Relaxed structures: Im-3m Nb(100) on Fm-3m PbSe(100)

9 cells of Nb(100) on 5 of PbSe(100), with [010] along [01-3]; the film is strained by −1.7% and −1.7% in the plane and +2.2% along its normal. The learned potential PET-MAD placed the film on the substrate, for up to three pairs of terminations. DFT then relaxed up to 6 Å on each side of the interface, with the rest of the substrate held and the rest of the film rigid, and the same atoms of each slab alone.

The interface (Nb63Pb40Se40), relaxed in r2SCAN+rVV10:
143
Lattice="4.3452 8.6904 0 -8.6904 4.3452 0 0 0 48" pbc="T T F"
Pb -2.178 2.171 7.182
Se -4.348 4.338 7.161
Se -0.002 4.338 7.161
Pb -6.523 6.516 7.182
Pb -2.178 6.516 7.182
Pb 2.167 6.516 7.182
Se -4.348 8.683 7.161
Se -0.003 8.683 7.161
Pb -2.178 10.861 7.182
Se -4.348 13.028 7.161
Se -2.177 2.169 10.066
Pb -4.349 4.345 10.059
Pb -0.003 4.345 10.059
Se -6.522 6.514 10.066
Se -2.177 6.514 10.066
Se 2.168 6.514 10.066
Pb -4.349 8.69 10.059
Pb -0.003 8.69 10.059
Pb 4.342 8.69 10.059
Se -2.177 10.859 10.066
Se 0 0 13.268
Pb -2.173 2.173 13.268
Se -4.345 4.345 13.268
Se 0 4.345 13.268
Pb -6.518 6.518 13.268
Pb -2.173 6.518 13.268
Pb 2.173 6.518 13.268
Se -4.345 8.69 13.268
Se 0 8.69 13.268
Pb -2.173 10.863 13.268
Pb 0 0 16.34
Se -2.173 2.173 16.34
Pb -4.345 4.345 16.34
Pb 0 4.345 16.34
Se -6.518 6.518 16.34
Se -2.173 6.518 16.34
Se 2.173 6.518 16.34
Pb -4.345 8.69 16.34
Pb 0 8.69 16.34
Se -2.173 10.863 16.34
Se 0 0 19.413
Pb -2.173 2.173 19.413
Se -4.345 4.345 19.413
Se 0 4.345 19.413
Pb -6.518 6.518 19.413
Pb -2.173 6.518 19.413
Pb 2.173 6.518 19.413
Se -4.345 8.69 19.413
Se 0 8.69 19.413
Pb -2.173 10.863 19.413
Pb 0 0 22.485
Se -2.173 2.173 22.485
Pb -4.345 4.345 22.485
Pb 0 4.345 22.485
Se -6.518 6.518 22.485
Se -2.173 6.518 22.485
Se 2.173 6.518 22.485
Pb -4.345 8.69 22.485
Pb 0 8.69 22.485
Se -2.173 10.863 22.485
Pb -2.453 6.365 25.388
Pb 2.484 6.462 25.36
Se 0.016 8.907 25.37
Se -0.032 0.055 25.519
Se 0.004 4.432 25.511
Pb -2.111 2.234 25.607
Se -4.433 4.335 25.566
Pb -6.562 6.495 25.612
Se -4.33 8.686 25.598
Pb -2.178 10.846 25.619
Pb 0.076 6.942 27.398
Pb -7.298 5.416 28.794
Pb -2.926 6.892 28.823
Pb -1.443 2.458 28.931
Pb -1.527 9.746 28.872
Se -4.385 11.168 29.649
Se -4.399 3.944 29.749
Se -5.858 8.234 29.69
Se 1.415 8.309 29.748
Se -0.078 5.296 29.844
Nb -3.678 9.007 30.947
Nb 0.656 10.453 30.939
Nb -2.25 11.947 30.909
Nb -2.248 4.648 30.991
Nb -5.08 6.119 30.966
Nb 2.14 6.093 30.983
Nb -0.761 7.557 30.99
Nb 3.597 8.975 30.977
Nb 0.711 3.171 31.054
Nb -1.506 2.469 32.605
Nb -4.404 3.93 32.627
Nb -7.287 5.371 32.609
Nb -2.936 6.836 32.603
Nb -5.827 8.265 32.639
Nb 1.39 8.28 32.648
Nb -1.505 9.729 32.568
Nb -4.385 11.174 32.612
Nb -0.06 5.365 32.674
Nb -5.109 6.099 34.238
Nb 0.666 10.448 34.24
Nb -2.222 11.896 34.227
Nb 0.677 3.201 34.284
Nb -2.232 4.645 34.252
Nb 2.127 6.097 34.266
Nb -0.771 7.549 34.268
Nb -3.669 9.006 34.253
Nb 3.562 8.986 34.268
Nb -1.501 2.48 35.951
Nb -4.397 3.928 35.951
Nb -7.294 5.377 35.951
Nb -0.052 5.377 35.951
Nb -2.949 6.825 35.951
Nb -5.846 8.274 35.951
Nb 1.396 8.274 35.951
Nb -1.501 9.722 35.951
Nb -4.397 11.17 35.951
Nb 0.672 3.204 37.641
Nb -2.225 4.652 37.641
Nb -5.122 6.101 37.641
Nb 2.12 6.101 37.641
Nb -0.776 7.549 37.641
Nb -3.673 8.997 37.641
Nb 3.569 8.997 37.641
Nb 0.672 10.446 37.641
Nb -2.225 11.894 37.641
Nb -1.502 2.477 39.321
Nb -4.399 3.925 39.321
Nb -7.296 5.373 39.321
Nb -0.054 5.373 39.321
Nb -2.951 6.822 39.321
Nb -5.847 8.27 39.321
Nb 1.395 8.27 39.321
Nb -1.502 9.719 39.321
Nb -4.399 11.167 39.321
Nb 0.669 3.196 40.84
Nb -2.228 4.644 40.84
Nb -5.124 6.092 40.84
Nb 2.118 6.092 40.84
Nb -0.779 7.541 40.84
Nb -3.676 8.989 40.84
Nb 3.566 8.989 40.84
Nb 0.669 10.437 40.84
Nb -2.228 11.886 40.84

The strained slab of Im-3m Nb(100) alone (Nb63), relaxed in r2SCAN+rVV10:
63
Lattice="4.3452 8.6904 0 -8.6904 4.3452 0 0 0 23.04" pbc="T T F"
Nb 0.675 3.209 6.587
Nb -2.221 4.658 6.587
Nb -5.118 6.106 6.587
Nb 2.124 6.106 6.587
Nb -0.773 7.555 6.587
Nb -3.67 9.003 6.587
Nb 3.572 9.003 6.587
Nb 0.675 10.451 6.587
Nb -2.221 11.9 6.587
Nb -1.497 2.489 8.133
Nb -4.394 3.938 8.133
Nb -7.291 5.386 8.133
Nb -0.049 5.386 8.133
Nb -2.946 6.834 8.133
Nb -5.843 8.283 8.133
Nb 1.399 8.283 8.133
Nb -1.497 9.731 8.133
Nb -4.394 11.18 8.133
Nb 0.675 3.215 9.787
Nb -2.221 4.663 9.787
Nb -5.118 6.112 9.787
Nb 2.124 6.112 9.787
Nb -0.773 7.56 9.787
Nb -3.67 9.009 9.787
Nb 3.572 9.009 9.787
Nb 0.675 10.457 9.787
Nb -2.221 11.905 9.787
Nb -1.496 2.493 11.518
Nb -4.393 3.942 11.518
Nb -7.29 5.39 11.518
Nb -0.048 5.39 11.518
Nb -2.945 6.839 11.518
Nb -5.841 8.287 11.518
Nb 1.401 8.287 11.518
Nb -1.496 9.735 11.518
Nb -4.393 11.184 11.518
Nb 0.676 3.217 13.208
Nb -2.22 4.665 13.208
Nb -5.117 6.114 13.208
Nb 2.125 6.114 13.208
Nb -0.772 7.562 13.208
Nb -3.669 9.011 13.208
Nb 3.573 9.011 13.208
Nb 0.676 10.459 13.208
Nb -2.22 11.907 13.208
Nb -1.498 2.49 14.887
Nb -4.395 3.938 14.887
Nb -7.291 5.387 14.887
Nb -0.049 5.387 14.887
Nb -2.946 6.835 14.887
Nb -5.843 8.284 14.887
Nb 1.399 8.284 14.887
Nb -1.498 9.732 14.887
Nb -4.395 11.18 14.887
Nb 0.674 3.209 16.406
Nb -2.223 4.657 16.406
Nb -5.12 6.106 16.406
Nb 2.122 6.106 16.406
Nb -0.775 7.554 16.406
Nb -3.672 9.002 16.406
Nb 3.57 9.002 16.406
Nb 0.674 10.451 16.406
Nb -2.223 11.899 16.406
